Relaxed surfaces of Ba2Sb2Te5 (P212121)

Miller indices refer to the conventional cell with roughly a = 9.1 Å, b = 4.7 Å, c = 29.7 Å. A slab's termination, or an adsorbate's site, needn't be the most stable one. Unless it was free, the lattice is the bulk crystal's, which may come from another functional.

A (011) slab (24 Ba, 24 Sb and 60 Te atoms), relaxed in r2SCAN with the first 50 atoms held:
108
Lattice="9.2298 0 0 0 30.5788 0 0 0 31.7296" pbc="T T F"
Sb 6.462 28.014 12.58
Te 3.23 11.557 12.779
Te 1.385 26.846 12.784
Sb 1.237 9.575 12.933
Sb 7.383 12.599 13.345
Te 8.894 14.933 13.317
Te 4.951 30.216 13.351
Te 0.336 0.762 13.5
Te 4.279 16.046 13.534
Sb 2.768 18.379 13.506
Sb 5.852 21.403 13.918
Te 6 4.133 14.067
Te 7.845 19.421 14.072
Sb 1.847 2.965 14.271
Te 2.571 7.669 14.564
Te 2.044 22.931 14.73
Sb 7.993 5.962 14.846
Ba 5.356 9.797 14.994
Ba 8.489 25.085 15.001
Te 9.009 10.831 15.064
Te 4.836 26.087 15.265
Te 8.081 28.511 15.545
Te 5.764 13.218 15.572
Ba 2.206 13.655 15.578
Ba 2.409 28.928 15.678
Ba 7.024 1.251 16.051
Te 3.466 1.668 16.185
Ba 6.821 16.524 16.151
Te 1.149 16.962 16.157
Te 0.221 4.092 16.465
Ba 3.874 5.094 16.729
Te 4.394 19.349 16.666
Ba 0.741 20.382 16.735
Sb 3.378 24.217 16.884
Te 6.659 7.248 17
Te 7.186 22.51 17.165
Sb 6.462 27.215 17.458
Te 3.23 10.758 17.657
Te 1.385 26.047 17.663
Sb 1.237 8.776 17.812
Sb 7.383 11.8 18.223
Te 8.894 14.133 18.195
Te 4.951 29.417 18.229
Te 4.279 15.247 18.413
Sb 2.768 17.58 18.385
Te 0.336 30.542 18.379
Sb 5.852 20.604 18.797
Te 6 3.333 18.946
Te 7.845 18.622 18.951
Sb 1.847 2.165 19.15
Te 3.088 12.301 7.844
Sb 1.239 10.319 8.154
Sb 7.344 13.55 8.504
Te 8.786 15.859 8.553
Te 0.434 1.414 8.696
Te 6.151 4.991 9.146
Sb 1.846 3.628 9.423
Te 1.863 23.896 9.715
Te 2.467 8.436 9.803
Sb 8.047 6.734 10.041
Ba 5.131 10.627 10.055
Te 8.755 11.581 10.131
Ba 8.326 25.838 10.371
Te 4.783 26.994 10.356
Te 7.935 29.301 10.531
Ba 1.988 14.331 10.604
Te 5.612 14.092 10.653
Ba 2.233 29.845 10.956
Ba 7.219 2.21 11.123
Te 1.298 17.823 11.149
Te 3.606 2.426 11.257
Ba 6.999 17.177 11.396
Te 0.418 4.921 11.62
Ba 4.032 5.95 11.737
Te 4.473 20.078 11.798
Sb 3.306 25.024 11.814
Ba 0.99 21.237 11.89
Te 6.743 8.14 12.132
Te 7.305 23.177 12.247
Te 2.69 7.002 19.483
Te 2.128 22.039 19.598
Ba 5.605 8.942 19.84
Sb 7.92 5.155 19.916
Te 9.088 10.101 19.932
Ba 8.647 24.229 19.992
Te 5.033 25.258 20.11
Ba 2.384 13.002 20.334
Te 8.221 27.753 20.473
Te 5.913 12.356 20.581
Ba 2.604 27.969 20.607
Ba 6.848 0.334 20.773
Ba 6.603 15.849 21.126
Te 0.997 16.087 21.077
Te 3.32 0.878 21.199
Te 0.169 3.185 21.373
Ba 3.711 4.341 21.359
Te 4.14 18.598 21.599
Ba 0.516 19.552 21.675
Sb 3.432 23.446 21.689
Te 7.082 21.743 21.927
Te 6.478 6.283 22.015
Sb 6.461 26.551 22.306
Te 1.536 25.188 22.584
Te 5.049 28.765 23.033
Te 4.171 14.32 23.177
Sb 2.729 16.629 23.225
Sb 5.853 19.86 23.576
Te 7.703 17.879 23.886

A (012) slab (24 Ba, 24 Sb and 60 Te atoms), relaxed in r2SCAN with the first 40 atoms held:
108
Lattice="9.2298 0 0 0 31.7551 0 0 0 29.7274" pbc="T T F"
Te 6.659 8.339 12.432
Te 4.951 31.596 12.355
Te 2.044 24.185 12.598
Te 0.336 0.929 12.675
Ba 6.821 17.636 13.018
Te 1.149 18.067 13.091
Ba 8.489 26.272 13.197
Sb 1.237 9.724 13.468
Te 3.23 11.707 13.62
Te 4.836 27.221 13.612
Sb 1.847 2.987 13.775
Te 6 4.172 13.753
Te 4.394 20.348 13.961
Ba 0.741 21.359 14.188
Sb 7.383 12.649 14.34
Te 8.081 29.574 14.26
Ba 2.409 29.965 14.457
Te 8.894 14.959 14.671
Sb 7.993 5.86 14.804
Te 2.571 7.591 14.787
Te 7.186 23.395 14.94
Sb 3.378 25.125 14.924
Te 4.279 16.026 15.057
Ba 7.024 1.02 15.271
Sb 2.768 18.336 15.387
Te 3.466 1.411 15.467
Ba 5.356 9.627 15.539
Te 9.009 10.638 15.767
Te 1.385 26.813 15.975
Sb 6.462 27.999 15.952
Te 0.221 3.764 16.116
Te 7.845 19.279 16.107
Sb 5.852 21.261 16.259
Ba 3.874 4.714 16.531
Te 5.764 12.918 16.636
Ba 2.206 13.35 16.709
Te 6.659 6.8 17.13
Te 4.951 30.057 17.052
Te 2.044 22.646 17.296
Te 0.336 31.145 17.373
Te 1.802 25.988 7.76
Te 0.42 2.368 7.982
Te 1.204 19.877 7.972
Ba 6.995 19.193 8.663
Ba 8.242 27.749 8.701
Sb 1.299 11.22 8.81
Te 3.17 13.211 8.849
Te 4.633 28.946 8.794
Te 6.113 5.754 8.992
Sb 1.844 4.417 9.071
Te 4.537 21.84 9.147
Te 7.84 31.183 9.228
Ba 1.023 23.012 9.503
Sb 7.293 14.237 9.72
Ba 2.155 31.65 9.897
Te 8.8 16.539 9.983
Sb 3.177 26.811 10.037
Te 2.457 9.064 10.142
Sb 8.004 7.343 10.151
Te 4.358 17.544 10.202
Te 7.29 24.814 10.171
Sb 2.755 19.804 10.315
Ba 7.199 2.731 10.527
Te 3.582 2.91 10.697
Ba 5.127 11.147 10.792
Te 8.822 12.148 10.964
Sb 6.347 29.619 11.038
Te 1.234 28.447 11.269
Te 0.386 5.322 11.435
Te 7.961 20.872 11.425
Sb 5.875 22.757 11.529
Ba 3.976 6.295 11.709
Ba 2.171 14.92 11.877
Te 5.714 14.419 12.018
Te 1.1 16.567 17.71
Ba 6.786 16.066 17.85
Ba 8.591 24.69 18.018
Sb 1.261 8.228 18.198
Te 3.346 10.113 18.303
Te 5 25.664 18.293
Te 5.849 2.539 18.459
Sb 1.732 1.366 18.689
Te 4.207 18.837 18.763
Ba 0.512 19.838 18.935
Te 8.197 28.075 19.031
Ba 2.584 28.254 19.2
Sb 7.37 11.181 19.412
Te 8.973 13.441 19.526
Te 2.675 6.172 19.556
Te 7.072 21.921 19.585
Sb 3.389 23.643 19.576
Sb 7.791 4.175 19.69
Te 4.185 14.446 19.744
Ba 6.77 31.091 19.831
Sb 2.678 16.748 20.007
Ba 5.638 7.974 20.224
Te 3.225 31.558 20.499
Te 9.152 9.146 20.58
Te 1.498 25.231 20.735
Sb 6.459 26.568 20.656
Te 0.018 2.04 20.933
Te 7.785 17.774 20.878
Sb 5.914 19.765 20.918
Ba 3.627 3.236 21.027
Ba 2.38 11.793 21.065
Te 5.035 28.617 21.745
Te 5.819 11.108 21.755
Te 6.417 4.998 21.967

A (010) slab (24 Ba, 24 Sb and 60 Te atoms), relaxed in r2SCAN with the first 72 atoms held:
108
Lattice="9.2298 0 0 0 30.1766 0 0 0 33.1371" pbc="T T F"
Sb 5.852 21.004 12.391
Sb 2.768 17.953 12.473
Ba 7.024 1.462 12.81
Te 0.221 4.333 12.759
Te 6.659 7.533 12.777
Te 8.894 14.521 12.844
Te 8.081 28.282 12.847
Te 3.466 1.895 12.875
Ba 3.874 5.364 12.857
Te 3.23 11.103 12.858
Te 4.279 15.655 12.878
Te 7.845 19.073 12.864
Te 2.044 22.643 12.945
Ba 8.489 24.813 12.864
Ba 2.409 28.715 12.911
Te 4.836 25.844 12.963
Sb 7.383 12.223 13.248
Sb 1.237 9.172 13.331
Sb 3.378 24.261 14.862
Sb 6.462 27.311 14.945
Te 2.571 7.555 15.249
Te 9.009 10.756 15.231
Te 0.336 0.567 15.315
Te 6 3.985 15.33
Ba 5.356 9.724 15.329
Te 5.764 13.194 15.347
Ba 2.206 13.626 15.282
Te 1.149 16.983 15.319
Ba 0.741 20.452 15.336
Te 1.385 26.192 15.335
Te 4.951 29.61 15.35
Ba 6.821 16.55 15.383
Te 4.394 19.421 15.435
Te 7.186 22.621 15.416
Sb 1.847 2.865 15.72
Sb 7.993 5.916 15.803
Sb 5.852 21.004 17.334
Sb 2.768 17.953 17.417
Te 0.221 4.333 17.702
Te 6.659 7.533 17.721
Ba 7.024 1.462 17.754
Te 3.466 1.895 17.819
Ba 3.874 5.364 17.801
Te 3.23 11.103 17.802
Te 8.894 14.521 17.787
Te 4.279 15.655 17.822
Te 7.845 19.073 17.807
Ba 8.489 24.813 17.808
Te 8.081 28.282 17.79
Te 2.044 22.643 17.888
Te 4.836 25.844 17.906
Ba 2.409 28.715 17.855
Sb 7.383 12.223 18.192
Sb 1.237 9.172 18.275
Sb 3.378 24.261 19.806
Sb 6.462 27.311 19.889
Te 2.571 7.555 20.192
Te 9.009 10.756 20.174
Ba 2.206 13.626 20.226
Te 0.336 0.567 20.259
Te 6 3.985 20.274
Ba 5.356 9.724 20.273
Te 5.764 13.194 20.29
Ba 6.821 16.55 20.327
Te 1.149 16.983 20.262
Ba 0.741 20.452 20.28
Te 1.385 26.192 20.279
Te 4.951 29.61 20.293
Te 4.394 19.421 20.378
Te 7.186 22.621 20.36
Sb 1.847 2.865 20.664
Sb 7.993 5.916 20.746
Te 3.082 11.011 7.886
Te 8.767 14.654 7.999
Sb 7.327 12.365 8.334
Sb 1.218 9.114 8.512
Te 1.281 17.016 10.244
Ba 5.114 9.698 10.341
Te 8.739 10.69 10.253
Ba 1.976 13.465 10.259
Te 5.962 3.951 10.401
Te 2.427 7.522 10.447
Te 5.598 13.241 10.37
Te 0.374 0.371 10.52
Te 4.436 19.365 10.509
Te 7.288 22.502 10.495
Ba 6.984 16.407 10.588
Ba 0.842 20.45 10.627
Sb 1.716 2.722 10.84
Sb 7.882 5.819 10.884
Sb 2.899 17.81 22.297
Sb 5.963 20.908 22.253
Ba 6.861 1.319 22.549
Ba 3.773 5.361 22.51
Te 0.179 4.277 22.628
Te 6.556 7.414 22.642
Te 4.241 15.46 22.617
Te 7.882 19.04 22.736
Te 2.188 22.611 22.69
Ba 8.73 24.787 22.796
Te 8.246 28.329 22.767
Te 3.334 1.927 22.893
Te 5.105 25.778 22.884
Ba 2.639 28.553 22.878
Sb 3.397 24.202 24.625
Sb 6.518 27.453 24.803
Te 5.078 29.743 25.138
Te 1.533 26.099 25.251

A (001) slab (8 Ba, 8 Sb and 20 Te atoms), relaxed in r2SCAN:
36
Lattice="4.9436 0 0 0 9.2298 0 0 0 44.8428" pbc="T T F"
Te 3.801 9.225 7.817
Te 1.267 3.506 9.025
Ba 1.253 7.176 9.188
Sb 4.094 1.818 9.847
Te 3.72 5.992 11.411
Te 1.123 0.326 11.738
Ba 1.211 3.829 12.652
Sb 4.179 8.052 13.298
Te 3.604 2.584 14.885
Te 1.147 6.643 14.864
Sb 1.699 1.241 16.511
Ba 3.696 5.362 17.054
Te 3.61 9.017 18.081
Te 1.228 3.237 18.439
Sb 1.625 7.4 19.558
Te 3.721 5.776 20.526
Ba 3.656 2.216 20.959
Te 1.22 8.907 21.86
Te 1.252 4.292 22.983
Ba 3.76 6.831 23.883
Te 3.695 1.161 24.316
Sb 0.847 2.785 25.284
Te 1.244 7.852 26.404
Te 3.806 4.402 26.761
Ba 3.72 0.747 27.788
Sb 0.773 5.856 28.331
Te 1.325 2.028 29.979
Te 3.812 7.199 29.958
Sb 3.236 3.437 31.545
Ba 1.261 8.444 32.191
Te 1.349 4.941 33.104
Te 3.695 1.377 33.432
Sb 3.322 6.432 34.995
Ba 1.219 2.561 35.654
Te 1.205 8.121 35.818
Te 3.614 4.61 37.025
